Relaxed crystal structures

La3N2Se (P-3m1), relaxed in r2SCAN:
{"group": "P-3m1", "cell": {"a": 3.858, "c": 10.005}, "sites": [["La", "1a", 0, 0, 0], ["La", "2d", "1/3", "2/3", 0.2892], ["N", "2d", "1/3", "2/3", 0.8409], ["Se", "1b", 0, 0, 0.5]]}

Li2CaBr4 (C2/m), relaxed in r2SCAN:
{"group": "C2/m", "cell": {"a": 13.699, "b": 4.292, "c": 7.059, "beta": 104.28}, "sites": [["Li", "4i", 0.3227, 0, 0.4074], ["Ca", "2a", 0, 0, 0], ["Br", "4i", 0.132, 0, 0.3958], ["Br", "4i", 0.3803, 0, 0.0995]]}

Li2CaBr4 (Cmmm), relaxed in r2SCAN:
{"group": "Cmmm", "cell": {"a": 7.893, "b": 11.35, "c": 4.074}, "sites": [["Ca", "2a", 0, 0, 0], ["Li", "4f", 0.25, 0.25, 0.5], ["Br", "4i", 0, 0.2517, 0], ["Br", "4h", 0.2536, 0, 0.5]]}

Cd5In2Te8 (I-4m2), relaxed in r2SCAN:
{"group": "I-4m2", "cell": {"a": 9.147, "c": 12.793}, "sites": [["Cd", "2a", 0, 0, 0], ["Cd", "8h", 0.2339, 0.7339, 0.25], ["In", "4f", 0, 0.5, 0.0097], ["Te", "8i", 0.2298, 0, 0.6109], ["Te", "8i", 0.2528, 0, 0.128]]}
